Relaxed surfaces of CsAuCu5P2 (P4/nmm)

Miller indices refer to the conventional cell with roughly a = 5.9 Å, c = 9.7 Å. A slab's termination, or an adsorbate's site, needn't be the most stable one. Unless it was free, the lattice is the bulk crystal's, which may come from another functional.

A (001) slab (4 Au, 4 Cs, 20 Cu and 8 P atoms), relaxed in r2SCAN:
36
Lattice="5.9324 0 0 0 5.9324 0 0 0 35.3735" pbc="T T F"
Cs 4.449 4.449 8.511
P 4.449 1.483 10.486
P 1.483 4.449 10.486
Cu 0.159 0.159 11.303
Cu 2.807 0.159 11.303
Cu 0.159 2.807 11.303
Cu 2.807 2.807 11.303
Au 4.449 4.449 12.573
Cu 4.449 1.483 12.884
Cu 1.483 4.449 12.884
Au 1.483 1.483 13.2
Cu 3.112 3.112 14.465
Cu 5.786 3.112 14.465
Cu 3.112 5.786 14.465
Cu 5.786 5.786 14.465
P 4.449 1.483 15.286
P 1.483 4.449 15.286
Cs 1.483 1.483 17.563
Cs 4.449 4.449 17.81
P 4.449 1.483 20.087
P 1.483 4.449 20.087
Cu 0.146 0.146 20.909
Cu 2.82 0.146 20.909
Cu 0.146 2.82 20.909
Cu 2.82 2.82 20.909
Au 4.449 4.449 22.173
Cu 4.449 1.483 22.489
Cu 1.483 4.449 22.489
Au 1.483 1.483 22.801
Cu 3.126 3.126 24.07
Cu 5.773 3.126 24.07
Cu 3.126 5.773 24.07
Cu 5.773 5.773 24.07
P 4.449 1.483 24.887
P 1.483 4.449 24.887
Cs 1.483 1.483 26.862

A (001) slab with Cs2 beyond the crystal's formula (8 Au, 10 Cs, 40 Cu and 16 P atoms), relaxed in r2SCAN:
74
Lattice="5.9324 0 0 0 11.8648 0 0 0 35.8224" pbc="T T F"
Cs 1.483 10.382 8.612
Cs 4.449 1.692 8.728
Cs 4.449 7.209 8.73
P 4.449 10.383 10.615
P 1.483 1.466 10.67
P 4.449 4.45 10.746
P 1.483 7.434 10.671
Cu 0.178 3.125 11.524
Cu 2.788 3.125 11.524
Cu 0.18 5.772 11.526
Cu 2.786 5.772 11.526
Cu 0.081 11.767 11.548
Cu 2.885 11.767 11.548
Cu 0.083 9.002 11.55
Cu 2.883 9.002 11.55
Au 4.449 7.341 12.849
Au 4.449 1.56 12.853
Cu 1.483 1.488 13.1
Cu 4.449 4.448 13.133
Cu 1.483 7.413 13.097
Cu 4.449 10.386 13.079
Au 1.483 10.388 13.334
Au 1.483 4.444 13.422
Cu 3.099 8.773 14.645
Cu 5.8 8.773 14.645
Cu 3.1 0.132 14.653
Cu 5.798 0.132 14.653
Cu 3.088 2.842 14.741
Cu 5.81 2.842 14.741
Cu 3.084 6.055 14.731
Cu 5.814 6.055 14.731
P 1.483 1.462 15.509
P 4.449 4.452 15.546
P 1.483 7.44 15.501
P 4.449 10.382 15.478
Cs 1.483 4.441 17.823
Cs 1.483 10.388 17.775
Cs 4.449 1.477 18.048
Cs 4.449 7.424 17.999
P 1.483 1.483 20.344
P 4.449 4.425 20.321
P 1.483 7.412 20.277
P 4.449 10.403 20.313
Cu 0.118 5.81 21.092
Cu 2.848 5.81 21.092
Cu 0.122 9.023 21.082
Cu 2.844 9.023 21.082
Cu 0.132 3.092 21.178
Cu 2.834 3.092 21.178
Cu 0.134 11.733 21.169
Cu 2.832 11.733 21.169
Au 4.449 7.421 22.401
Au 4.449 1.477 22.488
Cu 1.483 1.479 22.743
Cu 4.449 4.451 22.726
Cu 1.483 7.416 22.69
Cu 4.449 10.377 22.722
Au 1.483 4.524 22.973
Au 1.483 10.304 22.969
Cu 3.047 0.098 24.274
Cu 5.851 0.098 24.274
Cu 3.05 2.863 24.272
Cu 5.849 2.863 24.272
Cu 3.146 6.093 24.296
Cu 5.753 6.093 24.296
Cu 3.144 8.74 24.299
Cu 5.754 8.74 24.299
P 1.483 7.414 25.077
P 1.483 1.482 25.207
P 4.449 4.43 25.152
P 4.449 10.399 25.152
Cs 1.483 4.655 27.092
Cs 1.483 10.173 27.095
Cs 4.449 1.483 27.21

A (001) slab with Au2Cu10P4 beyond the crystal's formula (8 Au, 6 Cs, 40 Cu and 16 P atoms), relaxed in r2SCAN:
70
Lattice="8.3897 0 0 0 8.3897 0 0 0 35.3735" pbc="T T F"
Cs 6.292 0 8.386
P 4.202 2.09 10.511
P 8.382 2.09 10.511
P 4.202 6.3 10.511
P 8.382 6.3 10.511
Cu 0.238 0 11.301
Cu 3.957 0 11.301
Cu 2.097 1.906 11.266
Cu 6.292 2.335 11.301
Cu 4.386 4.195 11.266
Cu 8.199 4.195 11.266
Cu 6.292 6.054 11.301
Cu 2.097 6.483 11.266
Au 6.292 0 12.544
Au 2.097 4.195 12.578
Cu 0.003 2.1 12.891
Cu 4.192 2.1 12.891
Cu 0.003 6.29 12.891
Cu 4.192 6.29 12.891
Au 2.097 0 13.189
Au 6.292 4.195 13.189
Cu 4.408 0 14.457
Cu 8.176 0 14.457
Cu 6.292 1.884 14.457
Cu 2.097 2.3 14.469
Cu 0.203 4.195 14.469
Cu 3.992 4.195 14.469
Cu 2.097 6.089 14.469
Cu 6.292 6.506 14.457
P 4.196 2.096 15.293
P 8.388 2.096 15.293
P 4.196 6.293 15.293
P 8.388 6.293 15.293
Cs 2.097 0 17.56
Cs 6.292 4.195 17.562
Cs 6.292 0 17.812
Cs 2.097 4.195 17.814
P 4.196 2.099 20.08
P 8.388 2.099 20.08
P 4.196 6.291 20.08
P 8.388 6.291 20.08
Cu 0.203 0 20.905
Cu 3.992 0 20.905
Cu 2.097 1.894 20.905
Cu 6.292 2.311 20.917
Cu 4.408 4.195 20.917
Cu 8.176 4.195 20.917
Cu 6.292 6.079 20.917
Cu 2.097 6.495 20.905
Au 6.292 0 22.185
Au 2.097 4.195 22.185
Cu 0.003 2.095 22.483
Cu 4.192 2.095 22.483
Cu 0.003 6.295 22.483
Cu 4.192 6.295 22.483
Au 2.097 0 22.795
Au 6.292 4.195 22.829
Cu 4.386 0 24.108
Cu 8.199 0 24.108
Cu 6.292 1.859 24.072
Cu 2.097 2.289 24.108
Cu 0.238 4.195 24.072
Cu 3.957 4.195 24.072
Cu 2.097 6.101 24.108
Cu 6.292 6.53 24.072
P 4.202 2.105 24.862
P 8.382 2.105 24.862
P 4.202 6.285 24.862
P 8.382 6.285 24.862
Cs 6.292 4.195 26.987
